Relaxed point defects in In4Sn3O12 (P-1)

Each is one defect in a periodic cell, named by the atoms that it adds and removes. Nearby atoms may have rearranged, and its site needn't be the most stable one. Unless it was free, the lattice is the bulk crystal's, which may come from another functional.

One interstitial S atom (In24O72SSn18, charge -1, atomic moments summing to 0.8 μB), loosely relaxed in r2SCAN:
115
Lattice="-7.188 6.1931 -0.0089 2.095 2.4184 -12.0969 -11.3366 -6.1998 -0.0057" pbc="T T T"
O -7.66 -1.696 -11.655
O -10.954 3.183 -11.706
O -8.847 4.838 -11.654
O -10.038 -2.858 -11.632
O -4.743 3.418 -11.627
O -2.609 4.938 -11.649
In -12.83 4.107 -11.501
In -6.709 4.21 -11.467
In -0.585 4.259 -11.453
O -6.691 1.754 -11.081
S -8.997 0.521 -11.036
Sn -4.712 1.308 -11.003
Sn -5.803 7.513 -10.99
O -13.169 1.64 -10.91
O -0.706 1.573 -10.909
Sn -11.167 1.348 -10.695
O -4.467 -0.569 -10.204
O -5.487 5.667 -10.166
O -10.903 -0.646 -10.045
In -3.615 4.421 -9.874
In -8.74 -1.834 -9.834
In -9.814 4.478 -9.834
O -15.841 2.182 -9.632
O -3.462 2.162 -9.628
O -6.414 -2.369 -9.366
O -7.455 3.824 -9.447
O -1.394 3.821 -9.385
O -9.798 2.418 -9.323
Sn -7.742 1.81 -9.098
Sn -13.927 1.837 -8.994
Sn -1.519 1.829 -9.018
O -14.253 -0.15 -8.574
O -11.995 1.333 -8.569
O -5.816 1.347 -8.586
O -9.05 6.043 -8.588
O -7.996 -0.192 -8.495
O 0.38 1.35 -8.508
In -5.554 -0.77 -8.254
In -6.534 5.397 -8.284
In -11.722 -0.866 -8.167
O -4.663 4.19 -7.972
O -9.815 -2.004 -7.946
O -10.912 4.307 -7.877
In -9.612 -3.942 -7.174
In -10.597 2.304 -7.222
In -4.457 2.253 -7.22
O -14.638 2.125 -7.109
O -8.4 2.076 -7.103
O -2.264 2.066 -7.092
Sn -14.868 -0.724 -6.677
Sn -2.522 -0.642 -6.651
Sn -8.678 -0.672 -6.627
O -7.683 4.878 -6.581
O -5.346 6.357 -6.551
O -12.859 -1.38 -6.534
O -6.642 -1.334 -6.516
O -10.518 0.188 -6.532
O -4.337 0.244 -6.504
O -11.127 -3.983 -5.579
O -12.131 2.227 -5.596
O -5.952 2.243 -5.573
O -8.799 -2.448 -5.53
Sn -7.776 3.101 -5.455
O -3.626 3.717 -5.526
O -9.791 3.76 -5.543
Sn -6.763 -3.097 -5.424
Sn -1.624 3.053 -5.391
O -14.215 0.318 -5.054
O -7.999 0.314 -4.963
O -1.848 0.316 -4.957
In -12.039 0.161 -4.866
In -5.832 0.162 -4.901
In -6.865 6.334 -4.936
O -11.765 -1.81 -4.16
O -6.62 4.411 -4.153
O -5.577 -1.786 -4.141
In -10.915 3.216 -3.855
In -9.922 -3.011 -3.849
In -4.788 3.196 -3.841
O -16.845 1.033 -3.622
O -10.634 1.086 -3.597
O -4.462 1.077 -3.579
O -7.399 -3.634 -3.535
O -8.368 2.585 -3.547
O -2.145 2.546 -3.45
Sn -14.945 0.551 -3.136
Sn -8.722 0.611 -3.062
Sn -2.57 0.584 -3.029
O -8.842 -1.431 -2.758
O -15.104 -1.487 -2.746
O -10.001 4.766 -2.661
O -13.016 0.308 -2.605
O -6.778 0.232 -2.43
O -0.642 0.171 -2.412
In -6.608 -1.995 -2.278
In -12.758 -1.948 -2.227
In -7.661 4.167 -2.242
O -11.966 2.984 -1.952
O -10.859 -3.34 -1.926
O -5.803 2.966 -1.93
O -9.468 1.179 -1.27
O -11.243 -0.803 -1.237
O -15.695 0.67 -1.243
O -3.403 0.876 -1.157
Sn -11.607 1.134 -1.244
Sn -10.61 -5.188 -1.112
Sn -5.472 1.134 -1.102
In -9.534 -1.955 -0.801
In -15.822 -1.777 -0.695
In -10.696 4.336 -0.618
O -7.541 -2.562 -0.491
O -5.388 -0.921 -0.455
O -13.749 -2.323 -0.404
O -8.619 3.79 -0.426
O -6.411 5.235 -0.43

One interstitial S atom (In24O72SSn18, charge +1, atomic moments summing to 0.8 μB), loosely relaxed in r2SCAN:
115
Lattice="-7.188 6.1931 -0.0089 2.095 2.4184 -12.0969 -11.3366 -6.1998 -0.0057" pbc="T T T"
O -10.067 -2.882 -11.882
O -7.749 -1.392 -11.835
O -11.002 3.39 -11.742
O -8.817 4.894 -11.687
O -4.887 3.342 -11.586
O -2.672 4.884 -11.636
In -0.625 4.191 -11.492
In -12.866 4.273 -11.533
In -6.749 4.299 -11.467
Sn -10.944 1.405 -11.136
Sn -5.753 7.541 -11.075
S -9.221 -0.787 -11.035
Sn -4.781 1.327 -10.934
O -6.888 1.479 -10.921
O -12.997 1.595 -10.949
O -0.647 1.634 -10.936
O -4.446 -0.542 -10.18
O -10.89 -0.426 -10.184
O -5.484 5.702 -10.197
In -9.764 4.423 -9.888
O -15.675 2.101 -9.792
O -9.624 2.189 -9.751
In -3.644 4.42 -9.849
O -3.408 2.218 -9.647
O -7.459 3.843 -9.45
O -6.302 -2.386 -9.42
O -1.256 3.862 -9.418
In -8.389 -2.054 -9.278
Sn -13.77 1.726 -9.056
Sn -7.692 1.831 -9.054
Sn -1.466 1.86 -9.035
O -14.213 -0.186 -8.562
O -5.741 1.386 -8.608
O -8.998 6.062 -8.625
O 0.449 1.401 -8.513
O -7.957 -0.129 -8.393
O -11.939 1.323 -8.408
In -6.531 5.436 -8.292
In -11.684 -0.807 -8.204
In -5.443 -0.753 -8.238
O -10.779 4.212 -7.984
O -4.679 4.223 -7.962
O -9.863 -1.985 -7.81
O -14.658 2.283 -7.25
O -8.446 2.155 -7.156
In -4.412 2.276 -7.216
In -9.642 -3.965 -7.057
O -2.231 2.123 -7.124
In -10.602 2.287 -7.14
Sn -14.859 -0.716 -6.659
Sn -9.645 5.525 -6.704
O -4.291 0.194 -6.578
O -7.65 4.871 -6.58
O -12.84 -1.334 -6.53
O -6.623 -1.335 -6.531
Sn -8.67 -0.634 -6.531
O -5.336 6.368 -6.484
O -10.487 0.209 -6.434
O -5.955 2.224 -5.626
O -11.12 -3.985 -5.492
O -8.769 -2.441 -5.478
O -12.131 2.243 -5.54
Sn -7.77 3.091 -5.45
O -3.626 3.737 -5.529
O -9.79 3.758 -5.534
Sn -6.773 -3.12 -5.419
Sn -1.615 3.081 -5.414
O -14.232 0.423 -5.058
In -5.81 0.145 -4.953
O -1.867 0.325 -5.007
In -12.039 0.177 -4.855
O -7.98 0.39 -4.941
In -6.892 6.324 -4.875
O -11.787 -1.783 -4.16
O -6.61 4.378 -4.162
O -5.627 -1.78 -4.13
In -9.93 -2.971 -3.809
In -10.947 3.246 -3.836
In -4.776 3.187 -3.839
O -4.49 1.07 -3.642
O -7.419 -3.618 -3.488
O -16.881 1.041 -3.486
O -10.67 1.098 -3.485
O -8.404 2.594 -3.516
O -2.217 2.554 -3.503
Sn -14.929 0.582 -3.089
Sn -2.618 0.58 -3.082
Sn -8.729 0.634 -3.033
O -15.156 -1.434 -2.734
O -8.966 -1.381 -2.724
O -10.019 4.777 -2.67
O -12.994 0.238 -2.554
O -0.667 0.182 -2.553
O -6.818 0.227 -2.395
In -12.817 -1.997 -2.288
In -7.648 4.184 -2.267
In -6.634 -1.978 -2.242
O -10.961 -3.225 -1.95
O -5.799 2.938 -1.924
O -11.991 2.997 -1.937
Sn -10.605 -5.144 -1.316
O -15.693 0.786 -1.179
O -3.464 0.855 -1.2
Sn -11.633 1.143 -1.226
O -9.53 0.835 -1.138
Sn -5.535 1.11 -1.061
In -15.851 -1.817 -0.672
In -9.653 -1.692 -0.72
In -3.528 -1.78 -0.62
O -11.585 -0.847 -0.618
O -6.404 5.271 -0.562
O -13.788 -2.427 -0.501
O -7.614 -2.415 -0.46
O -8.625 3.779 -0.475
O -5.416 -0.9 -0.398

One interstitial S atom (In24O72SSn18, charge +3, atomic moments summing to 0.8 μB), loosely relaxed in r2SCAN:
115
Lattice="-7.188 6.1931 -0.0089 2.095 2.4184 -12.0969 -11.3366 -6.1998 -0.0057" pbc="T T T"
O -9.992 -2.243 -11.869
O -10.986 3.357 -11.743
O -8.809 4.899 -11.693
O -7.789 -1.597 -11.61
O -4.896 3.296 -11.599
O -2.76 4.91 -11.623
In -6.77 4.213 -11.468
In -0.778 4.176 -11.473
In -12.827 4.257 -11.522
S -9.284 -1.009 -11.186
Sn -10.96 1.375 -11.112
Sn -4.769 1.293 -10.957
O -13.014 1.564 -10.966
O -0.513 1.83 -11.019
Sn -5.738 7.383 -10.973
O -6.884 1.471 -10.923
O -10.784 -0.571 -10.263
O -4.416 -0.56 -10.2
O -5.485 5.582 -10.149
O -15.674 2.112 -9.865
In -9.739 4.395 -9.896
O -9.612 2.147 -9.772
In -3.655 4.36 -9.813
O -3.379 2.169 -9.676
O -13.396 3.763 -9.427
O -7.486 3.81 -9.443
O -1.32 3.869 -9.392
In -8.263 -2.124 -9.164
Sn -13.756 1.677 -9.075
Sn -7.687 1.807 -9.053
Sn -1.45 1.851 -9.026
O -5.746 1.335 -8.591
O 0.489 1.362 -8.601
O -8.959 6.05 -8.631
O -14.256 -0.193 -8.539
O -8.086 -0.149 -8.515
O -11.886 1.247 -8.526
In -6.54 5.374 -8.263
In -11.668 -0.856 -8.194
In -5.368 -0.78 -8.243
O -10.738 4.187 -7.997
O -9.88 -2.021 -7.858
O -4.681 4.168 -7.931
O -14.685 2.38 -7.351
In -4.412 2.233 -7.184
In -10.62 2.253 -7.169
In -9.662 -3.983 -7.064
O -8.452 2.06 -7.145
O -2.213 2.102 -7.119
Sn -9.633 5.496 -6.695
O -6.651 -1.28 -6.585
Sn -14.873 -0.769 -6.643
Sn -8.678 -0.584 -6.561
O -4.274 0.163 -6.559
O -7.661 4.822 -6.571
O -12.844 -1.358 -6.517
O -10.517 0.185 -6.452
O -5.348 6.351 -6.497
O -12.172 2.225 -5.602
O -5.96 2.22 -5.61
O -11.109 -4.003 -5.489
Sn -6.787 -3.089 -5.457
O -8.772 -2.421 -5.519
O -9.803 3.717 -5.545
O -3.621 3.699 -5.497
Sn -7.795 3.041 -5.437
Sn -1.612 3.058 -5.393
O -14.253 0.416 -5.082
O -1.866 0.31 -4.992
O -7.99 0.415 -4.956
In -5.819 0.148 -4.946
In -12.056 0.156 -4.864
In -6.901 6.298 -4.894
O -5.644 -1.791 -4.16
O -11.78 -1.806 -4.131
O -6.655 4.374 -4.142
In -9.908 -2.951 -3.828
In -10.967 3.235 -3.848
In -4.818 3.199 -3.825
O -4.516 1.082 -3.61
O -7.453 -3.626 -3.525
O -16.904 1.011 -3.469
O -10.693 1.093 -3.504
O -2.185 2.537 -3.47
O -8.435 2.588 -3.494
Sn -14.915 0.572 -3.113
Sn -8.75 0.629 -3.057
Sn -2.643 0.579 -3.077
O -8.941 -1.377 -2.759
O -15.196 -1.427 -2.72
O -10.022 4.768 -2.66
O -12.998 0.211 -2.567
O -0.717 0.193 -2.469
O -6.838 0.219 -2.407
In -12.817 -2.018 -2.26
In -6.651 -1.997 -2.255
In -7.708 4.183 -2.253
O -10.819 -3.211 -1.873
O -12.009 2.98 -1.948
O -5.841 2.973 -1.896
Sn -10.511 -5.169 -1.45
O -15.661 0.798 -1.18
O -3.495 0.866 -1.193
Sn -11.665 1.123 -1.236
O -9.568 0.768 -1.144
Sn -5.573 1.108 -1.084
In -15.906 -1.798 -0.67
In -9.633 -1.595 -0.746
In -3.525 -1.792 -0.623
O -11.615 -0.896 -0.61
O -7.666 -2.455 -0.471
O -13.827 -2.433 -0.485
O -6.504 5.37 -0.485
O -5.419 -0.928 -0.423
O -8.624 3.726 -0.425

One interstitial S atom (In24O72SSn18, charge +5, atomic moments summing to 0.8 μB), loosely relaxed in r2SCAN:
115
Lattice="-7.188 6.1931 -0.0089 2.095 2.4184 -12.0969 -11.3366 -6.1998 -0.0057" pbc="T T T"
O -4.192 7.766 -12.053
O -10.965 3.366 -11.702
O -4.706 3.415 -11.7
O -8.803 4.79 -11.657
In -12.883 4.134 -11.568
In -6.712 4.154 -11.563
O -10.118 -2.765 -11.501
O -7.731 -1.438 -11.521
In -0.664 4.417 -11.427
O -2.609 5.461 -11.262
Sn -4.759 1.242 -11.084
Sn -10.879 1.388 -11.086
O -0.864 1.531 -10.969
O -6.8 1.627 -10.987
O -12.959 1.829 -10.982
Sn -6.033 7.589 -10.883
O -4.603 -0.612 -10.166
O -10.793 -0.384 -10.075
Sn -14.559 0.908 -10.127
O -5.098 5.91 -10.053
In -8.952 -1.695 -9.862
In -3.605 4.162 -9.884
In -9.835 4.426 -9.875
O -3.479 2.046 -9.72
O -9.626 2.214 -9.601
O -15.88 2.293 -9.499
O -7.3 3.89 -9.506
O -1.347 3.761 -9.444
O -13.518 3.652 -9.164
Sn -7.63 1.876 -9.077
Sn -1.578 1.751 -9.041
O 0.366 1.307 -8.679
O -7.957 -0.167 -8.645
O -9.103 5.99 -8.586
O -13.973 -0.184 -8.53
O -5.757 1.471 -8.47
O -12.17 1.723 -8.461
In -6.413 5.381 -8.298
In -11.786 -0.86 -8.247
In -5.419 -0.569 -8.174
O -9.874 -1.963 -7.959
S -13.103 2.788 -8.038
O -4.554 4.195 -7.965
O -10.857 4.214 -7.936
In -9.65 -3.929 -7.3
O -14.289 2.218 -7.339
O -2.259 2.021 -7.097
O -8.288 2.161 -7.128
In -10.391 2.334 -7.105
In -4.43 2.296 -7.066
Sn -14.785 -0.727 -6.671
Sn -8.649 -0.713 -6.731
O -10.51 0.245 -6.699
O -5.213 6.457 -6.669
O -6.62 -1.359 -6.578
Sn -2.448 -0.595 -6.613
O -7.586 4.941 -6.572
O -12.803 -1.387 -6.506
O -4.301 0.212 -6.428
O -11.105 -3.991 -5.657
O -8.702 -2.623 -5.649
O -12.1 2.265 -5.594
O -5.936 2.221 -5.463
O -3.597 3.728 -5.498
O -9.735 3.795 -5.528
Sn -1.59 3.014 -5.387
Sn -7.728 3.16 -5.411
Sn -6.722 -3.089 -5.256
O -14.169 0.484 -5.101
In -11.998 0.128 -4.962
O -8.066 0.233 -5.037
In -6.798 6.342 -4.99
O -1.803 0.322 -4.872
In -5.869 0.15 -4.844
O -11.737 -1.833 -4.159
O -5.576 -1.785 -4.1
O -6.648 4.424 -4.098
In -9.902 -3.041 -3.857
In -10.883 3.213 -3.827
In -4.792 3.196 -3.815
O -16.822 1.046 -3.678
O -10.713 1.046 -3.602
O -8.433 2.533 -3.537
O -7.398 -3.629 -3.411
O -4.521 1.04 -3.402
O -2.176 2.531 -3.443
Sn -8.819 0.527 -3.139
Sn -14.934 0.57 -3.137
Sn -2.546 0.593 -2.935
O -15.113 -1.444 -2.827
O -9.004 -1.472 -2.713
O -6.885 0.189 -2.561
O -9.989 4.78 -2.594
O -13.018 0.172 -2.456
In -12.727 -2.021 -2.263
In -6.62 -2.016 -2.225
O -0.652 0.113 -2.157
In -7.738 4.116 -2.23
O -11.95 2.922 -1.955
O -10.912 -3.305 -1.849
O -5.798 3.018 -1.833
Sn -5.526 1.043 -1.341
O -15.817 0.7 -1.235
O -9.553 0.853 -1.246
Sn -11.633 1.073 -1.195
O -3.498 1.045 -1.048
Sn -10.684 -5.118 -0.95
In -15.799 -1.673 -0.852
In -9.658 -1.877 -0.661
O -5.452 -0.96 -0.58
In -10.749 4.255 -0.62
O -7.621 -2.525 -0.472
O -13.764 -2.345 -0.476
O -11.504 -0.925 -0.472
O -8.58 3.747 -0.336

One interstitial Cl atom (ClIn24O72Sn18, charge -1), relaxed in r2SCAN:
115
Lattice="-7.188 6.1931 -0.0089 2.095 2.4184 -12.0969 -11.3366 -6.1998 -0.0057" pbc="T T T"
O -10.939 3.16 -11.714
O -8.837 4.806 -11.71
O -2.639 4.933 -11.663
O -10.071 -2.864 -11.581
O -7.643 -1.906 -11.585
O -4.769 3.372 -11.628
In -12.822 4.085 -11.514
In -6.708 4.215 -11.465
In -0.615 4.257 -11.45
Cl -9.06 0.164 -11.215
Sn -4.734 1.279 -11.012
O -6.743 1.712 -10.975
Sn -5.811 7.504 -10.995
O -0.72 1.522 -10.919
O -13.166 1.673 -10.914
Sn -11.149 1.319 -10.726
O -4.464 -0.61 -10.237
O -5.477 5.652 -10.181
O -11.174 -0.573 -10.055
In -9.785 4.408 -9.885
In -3.601 4.392 -9.87
In -8.708 -1.898 -9.806
O -15.848 2.118 -9.59
O -3.505 2.111 -9.618
O -9.689 2.272 -9.496
O -7.466 3.836 -9.44
O -1.451 3.761 -9.379
O -6.431 -2.364 -9.314
Sn -7.692 1.816 -9.065
Sn -13.909 1.833 -8.994
Sn -1.544 1.787 -9.035
O -14.203 -0.164 -8.564
O -8.074 -0.154 -8.551
O -9.06 6.009 -8.625
O -5.814 1.297 -8.514
O 0.359 1.337 -8.515
O -11.977 1.417 -8.55
In -5.504 -0.812 -8.253
In -6.523 5.399 -8.297
In -11.787 -0.85 -8.165
O -9.847 -1.988 -7.988
O -4.659 4.171 -7.982
O -10.841 4.244 -7.943
In -9.622 -3.937 -7.207
In -4.435 2.229 -7.212
In -10.59 2.281 -7.213
O -2.264 2.001 -7.083
O -14.652 2.125 -7.112
O -8.414 2.111 -7.126
Sn -14.874 -0.741 -6.687
Sn -8.698 -0.657 -6.661
Sn -2.493 -0.655 -6.675
O -7.672 4.866 -6.596
O -5.347 6.35 -6.578
O -12.87 -1.4 -6.527
O -6.669 -1.315 -6.539
O -10.539 0.19 -6.514
O -4.327 0.18 -6.516
O -11.119 -3.984 -5.599
O -8.823 -2.422 -5.556
O -12.146 2.239 -5.577
O -5.953 2.239 -5.587
O -9.79 3.755 -5.55
Sn -7.776 3.099 -5.452
O -3.625 3.691 -5.54
Sn -6.792 -3.088 -5.439
Sn -1.613 3.042 -5.406
O -14.231 0.323 -5.085
O -1.837 0.284 -4.956
O -8.016 0.375 -5.008
In -6.864 6.33 -4.968
In -5.841 0.165 -4.919
In -12.051 0.178 -4.83
O -11.761 -1.809 -4.175
O -5.613 -1.777 -4.155
O -6.622 4.413 -4.161
In -4.793 3.191 -3.85
In -10.947 3.255 -3.873
In -9.911 -3.008 -3.843
O -7.452 -3.618 -3.556
O -16.867 1.024 -3.644
O -4.447 1.079 -3.618
O -10.638 1.131 -3.542
O -2.121 2.532 -3.467
O -8.366 2.608 -3.531
Sn -14.97 0.547 -3.173
Sn -8.7 0.643 -3.086
Sn -2.571 0.58 -3.037
O -15.098 -1.494 -2.782
O -8.834 -1.387 -2.809
O -13.036 0.358 -2.681
O -10.009 4.769 -2.667
O -6.759 0.246 -2.463
O -0.652 0.191 -2.388
In -12.78 -1.955 -2.262
In -6.641 -1.993 -2.286
In -7.641 4.195 -2.235
O -11.991 2.998 -1.962
O -10.782 -3.306 -1.899
O -5.795 2.968 -1.938
O -11.328 -0.792 -1.282
O -15.685 0.646 -1.279
Sn -11.6 1.133 -1.311
O -3.42 0.871 -1.165
O -9.42 0.988 -1.218
Sn -10.601 -5.166 -1.106
Sn -5.486 1.134 -1.098
In -9.543 -1.687 -0.815
In -15.822 -1.747 -0.7
In -3.52 -1.85 -0.622
O -7.619 -2.507 -0.488
O -5.409 -0.934 -0.463
O -13.761 -2.29 -0.432
O -8.631 3.758 -0.446
O -6.435 5.228 -0.448

One interstitial Cl atom (ClIn24O72Sn18, charge +1), loosely relaxed in r2SCAN:
115
Lattice="-7.188 6.1931 -0.0089 2.095 2.4184 -12.0969 -11.3366 -6.1998 -0.0057" pbc="T T T"
O -10.125 -3.022 -11.899
O -11.021 3.423 -11.783
O -7.765 -1.405 -11.696
O -8.817 4.859 -11.697
O -4.881 3.332 -11.601
O -2.659 4.851 -11.635
In -5.686 -1.895 -11.527
In -0.607 4.161 -11.501
In -6.756 4.259 -11.474
Sn -10.993 1.48 -11.162
Sn -5.777 7.494 -11.082
Cl -9.379 -0.689 -10.972
O -13.03 1.607 -10.964
Sn -4.779 1.327 -10.943
O -6.891 1.511 -10.938
O -0.682 1.544 -10.918
O -4.439 -0.538 -10.185
O -10.992 -0.319 -10.172
O -5.486 5.672 -10.196
In -9.754 4.433 -9.884
In -3.647 4.407 -9.852
O -15.674 2.098 -9.816
O -9.648 2.205 -9.76
O -3.411 2.217 -9.647
O -6.275 -2.41 -9.419
In -8.334 -2.074 -9.378
O -7.467 3.836 -9.444
O -1.215 3.843 -9.424
Sn -13.783 1.708 -9.051
Sn -7.701 1.822 -9.068
Sn -1.467 1.844 -9.033
O -14.213 -0.211 -8.567
O -5.749 1.372 -8.611
O -9.003 6.052 -8.609
O -7.953 -0.165 -8.471
O 0.449 1.384 -8.514
O -11.974 1.301 -8.364
In -6.528 5.423 -8.284
In -11.682 -0.829 -8.181
In -5.437 -0.765 -8.243
O -10.777 4.198 -7.983
O -4.681 4.208 -7.959
O -9.822 -1.994 -7.905
O -8.45 2.096 -7.158
O -14.659 2.243 -7.244
In -4.417 2.259 -7.221
In -9.638 -3.958 -7.076
O -2.239 2.121 -7.13
In -10.607 2.267 -7.143
Sn -14.865 -0.729 -6.654
Sn -9.648 5.504 -6.697
O -6.627 -1.348 -6.551
Sn -8.655 -0.656 -6.582
O -4.292 0.179 -6.578
O -7.654 4.841 -6.58
O -12.841 -1.354 -6.517
O -10.483 0.167 -6.451
O -5.338 6.361 -6.494
O -5.956 2.205 -5.628
O -11.124 -3.992 -5.513
O -8.783 -2.457 -5.504
O -12.131 2.221 -5.538
Sn -7.772 3.065 -5.454
O -9.79 3.73 -5.541
O -3.63 3.721 -5.523
Sn -13.965 3.056 -5.438
Sn -1.621 3.055 -5.41
In -5.813 0.132 -4.953
O -1.861 0.317 -5.009
O -14.233 0.393 -5.045
O -7.985 0.354 -4.961
In -12.045 0.15 -4.86
In -6.881 6.313 -4.876
O -6.612 4.36 -4.164
O -11.784 -1.809 -4.142
O -5.628 -1.796 -4.147
In -9.929 -3.002 -3.807
In -10.949 3.229 -3.844
In -4.777 3.172 -3.836
O -4.483 1.051 -3.642
O -7.415 -3.627 -3.497
O -16.872 1.04 -3.523
O -10.681 1.076 -3.492
O -2.223 2.544 -3.493
O -8.401 2.565 -3.522
Sn -14.946 0.577 -3.078
Sn -8.737 0.603 -3.055
Sn -2.608 0.563 -3.078
O -15.171 -1.438 -2.714
O -8.977 -1.41 -2.726
O -10.008 4.757 -2.679
O -0.648 0.181 -2.558
O -13.006 0.221 -2.54
O -6.822 0.202 -2.412
In -12.818 -2.01 -2.281
In -6.637 -1.994 -2.253
In -7.647 4.171 -2.272
O -10.942 -3.243 -1.896
O -5.799 2.907 -1.929
O -11.99 2.986 -1.946
Sn -10.649 -5.161 -1.227
O -15.736 0.845 -1.178
O -9.534 0.812 -1.158
O -3.464 0.829 -1.202
Sn -11.626 1.131 -1.243
Sn -5.532 1.082 -1.076
In -15.861 -1.866 -0.668
In -9.659 -1.721 -0.712
In -3.528 -1.806 -0.627
O -11.592 -0.857 -0.595
O -6.398 5.226 -0.569
O -13.789 -2.438 -0.498
O -7.623 -2.409 -0.465
O -8.626 3.737 -0.485
O -5.419 -0.922 -0.41

One interstitial Cl atom (ClIn24O72Sn18, charge +3), loosely relaxed in r2SCAN:
115
Lattice="-7.188 6.1931 -0.0089 2.095 2.4184 -12.0969 -11.3366 -6.1998 -0.0057" pbc="T T T"
O -9.987 -2.31 -11.814
O -7.754 -1.507 -11.769
O -10.976 3.355 -11.757
O -8.804 4.898 -11.691
O -4.898 3.293 -11.593
O -2.773 4.923 -11.624
In -12.821 4.25 -11.528
In -6.766 4.22 -11.471
In -0.784 4.214 -11.475
Sn -10.957 1.377 -11.131
Cl -9.259 -1.066 -11.05
Sn -4.766 1.287 -10.965
O -13.007 1.569 -10.98
O -0.519 1.822 -11.019
Sn -5.736 7.398 -10.974
O -6.885 1.429 -10.917
O -4.4 -0.563 -10.201
O -10.847 -0.528 -10.239
O -5.49 5.591 -10.152
O -15.654 2.138 -9.899
In -9.729 4.39 -9.895
O -9.621 2.145 -9.764
In -3.666 4.357 -9.819
O -3.39 2.163 -9.665
O -13.383 3.768 -9.443
O -7.48 3.798 -9.447
O -1.327 3.871 -9.399
Sn -13.756 1.663 -9.099
Sn -7.691 1.799 -9.053
In -8.22 -2.166 -9.033
Sn -1.448 1.854 -9.036
O -5.757 1.324 -8.575
O 0.497 1.371 -8.611
O -8.943 6.049 -8.63
O -14.278 -0.191 -8.549
O -8.138 -0.149 -8.526
O -11.909 1.25 -8.496
In -6.548 5.377 -8.27
In -11.675 -0.855 -8.189
In -5.344 -0.777 -8.247
O -10.726 4.189 -7.994
O -4.691 4.169 -7.938
O -9.905 -2.025 -7.838
O -14.7 2.396 -7.373
In -4.412 2.234 -7.192
In -10.622 2.256 -7.166
O -8.452 2.042 -7.133
O -2.211 2.098 -7.124
In -9.684 -3.988 -7.049
Sn -14.882 -0.768 -6.65
Sn -9.623 5.498 -6.692
O -6.662 -1.274 -6.608
O -4.265 0.163 -6.556
O -7.658 4.814 -6.572
O -12.86 -1.355 -6.528
Sn -8.684 -0.552 -6.549
O -5.355 6.351 -6.497
O -10.528 0.192 -6.442
O -12.175 2.233 -5.598
O -5.959 2.219 -5.609
O -11.121 -4.005 -5.482
Sn -6.788 -3.079 -5.459
O -8.77 -2.411 -5.522
O -9.802 3.714 -5.542
O -3.632 3.7 -5.51
Sn -7.795 3.039 -5.43
Sn -1.621 3.066 -5.403
O -14.256 0.424 -5.092
O -1.861 0.3 -4.986
In -12.063 0.165 -4.863
In -5.812 0.153 -4.948
O -7.982 0.41 -4.936
In -6.899 6.298 -4.885
O -11.795 -1.798 -4.153
O -5.642 -1.784 -4.169
O -6.654 4.373 -4.14
In -9.922 -2.94 -3.841
In -10.96 3.234 -3.843
In -4.813 3.195 -3.828
O -4.519 1.076 -3.6
O -7.437 -3.626 -3.527
O -16.893 1.023 -3.476
O -10.69 1.088 -3.5
O -2.208 2.542 -3.49
O -8.435 2.586 -3.486
Sn -14.906 0.574 -3.118
Sn -2.639 0.584 -3.073
Sn -8.749 0.624 -3.039
O -15.193 -1.425 -2.737
O -8.942 -1.389 -2.748
O -10.021 4.774 -2.657
O -12.989 0.199 -2.557
O -0.714 0.206 -2.462
O -6.839 0.216 -2.394
In -12.818 -2.029 -2.272
In -6.637 -1.996 -2.261
In -7.703 4.191 -2.252
O -10.884 -3.207 -1.931
O -12.001 2.975 -1.948
O -5.838 2.975 -1.901
Sn -10.502 -5.141 -1.451
O -15.649 0.783 -1.188
O -3.485 0.884 -1.188
Sn -11.651 1.11 -1.235
O -9.57 0.76 -1.134
Sn -5.567 1.113 -1.082
In -15.907 -1.786 -0.688
In -9.629 -1.669 -0.742
In -3.52 -1.794 -0.621
O -11.597 -0.931 -0.578
O -7.627 -2.459 -0.475
O -13.828 -2.441 -0.5
O -6.502 5.383 -0.495
O -5.404 -0.916 -0.417
O -8.618 3.73 -0.428
